Relaxed crystal structures

InGaSe2 (P-6m2), relaxed in r2SCAN+rVV10:
{"group": "P-6m2", "cell": {"a": 3.88, "c": 16.559}, "sites": [["In", "2g", 0, 0, 0.0839], ["Se", "2h", "1/3", "2/3", 0.1652], ["Ga", "2h", "1/3", "2/3", 0.4264], ["Se", "2g", 0, 0, 0.36]]}

In3W2Se7 (P-6), relaxed in r2SCAN+rVV10:
{"group": "P-6", "cell": {"a": 6.722, "c": 15.715}, "sites": [["In", "6l", 0.3396, -0.0001, 0.0884], ["Se", "2g", 0, 0, 0.1691], ["Se", "2h", "1/3", "2/3", 0.1765], ["Se", "2i", "2/3", "1/3", 0.1765], ["W", "1d", "1/3", "2/3", 0.5], ["W", "3k", 0.833, 0.6659, 0.5], ["Se", "2g", 0, 0, 0.3961], ["Se", "6l", 0.4998, -0.0002, 0.3952]]}

InGaSiSe2 (P3m1), relaxed in r2SCAN+rVV10:
{"group": "P3m1", "cell": {"a": 3.875, "c": 19.606}, "sites": [["Si", "1b", "1/3", "2/3", 0.0195], ["Ga", "1b", "1/3", "2/3", 0.1416], ["Se", "1a", 0, 0, 0.1973], ["Se", "1b", "1/3", "2/3", 0.3617], ["In", "1a", 0, 0, 0.4304], ["In", "1a", 0, 0, 0.5721], ["Se", "1b", "1/3", "2/3", 0.6409], ["Se", "1a", 0, 0, 0.8033], ["Ga", "1c", "2/3", "1/3", 0.859], ["Si", "1c", "2/3", "1/3", 0.9811]]}

Ga2Si3Se2 (P-3m1), relaxed in r2SCAN+rVV10:
{"group": "P-3m1", "cell": {"a": 3.809, "c": 25.291}, "sites": [["Si", "2d", "1/3", "2/3", 0.0155], ["Ga", "2d", "1/3", "2/3", 0.1101], ["Se", "2c", 0, 0, 0.1545], ["Se", "2d", "1/3", "2/3", 0.2831], ["Ga", "2d", "1/3", "2/3", 0.6724], ["Si", "2d", "1/3", "2/3", 0.5779], ["Si", "2c", 0, 0, 0.4534]]}

GaSi3Se (P-3m1), relaxed in r2SCAN+rVV10:
{"group": "P-3m1", "cell": {"a": 3.822, "c": 34.674}, "sites": [["Si", "2d", "1/3", "2/3", 0.0112], ["Ga", "2d", "1/3", "2/3", 0.0802], ["Se", "2c", 0, 0, 0.1125], ["Se", "2d", "1/3", "2/3", 0.206], ["Ga", "2d", "1/3", "2/3", 0.7617], ["Si", "2d", "1/3", "2/3", 0.6927], ["Si", "2c", 0, 0, 0.33], ["Si", "2c", 0, 0, 0.3979], ["Si", "2d", "1/3", "2/3", 0.4207], ["Si", "2d", "1/3", "2/3", 0.4886]]}

GaSi2Se (P-3m1), relaxed in r2SCAN+rVV10:
{"group": "P-3m1", "cell": {"a": 3.813, "c": 28.473}, "sites": [["Si", "2d", "1/3", "2/3", 0.0138], ["Ga", "2d", "1/3", "2/3", 0.0978], ["Se", "2c", 0, 0, 0.1372], ["Se", "2d", "1/3", "2/3", 0.2522], ["Ga", "2c", 0, 0, 0.2916], ["Si", "2c", 0, 0, 0.3756], ["Si", "2d", "1/3", "2/3", 0.5966], ["Si", "2d", "1/3", "2/3", 0.514]]}

GaSi2Se (P3m1), relaxed in r2SCAN+rVV10:
{"group": "P3m1", "cell": {"a": 3.811, "c": 28.508}, "sites": [["Ga", "1a", 0, 0, 0.0428], ["Ga", "1a", 0, 0, 0.9574], ["Se", "1b", "1/3", "2/3", 0.0825], ["Se", "1b", "1/3", "2/3", 0.9177], ["Se", "1a", 0, 0, 0.1968], ["Se", "1a", 0, 0, 0.8026], ["Ga", "1b", "1/3", "2/3", 0.7631], ["Ga", "1c", "2/3", "1/3", 0.2363], ["Si", "1b", "1/3", "2/3", 0.6793], ["Si", "1c", "2/3", "1/3", 0.3201], ["Si", "1b", "1/3", "2/3", 0.3479], ["Si", "1c", "2/3", "1/3", 0.6515], ["Si", "1b", "1/3", "2/3", 0.4305], ["Si", "1c", "2/3", "1/3", 0.5689], ["Si", "1a", 0, 0, 0.4584], ["Si", "1a", 0, 0, 0.541]]}
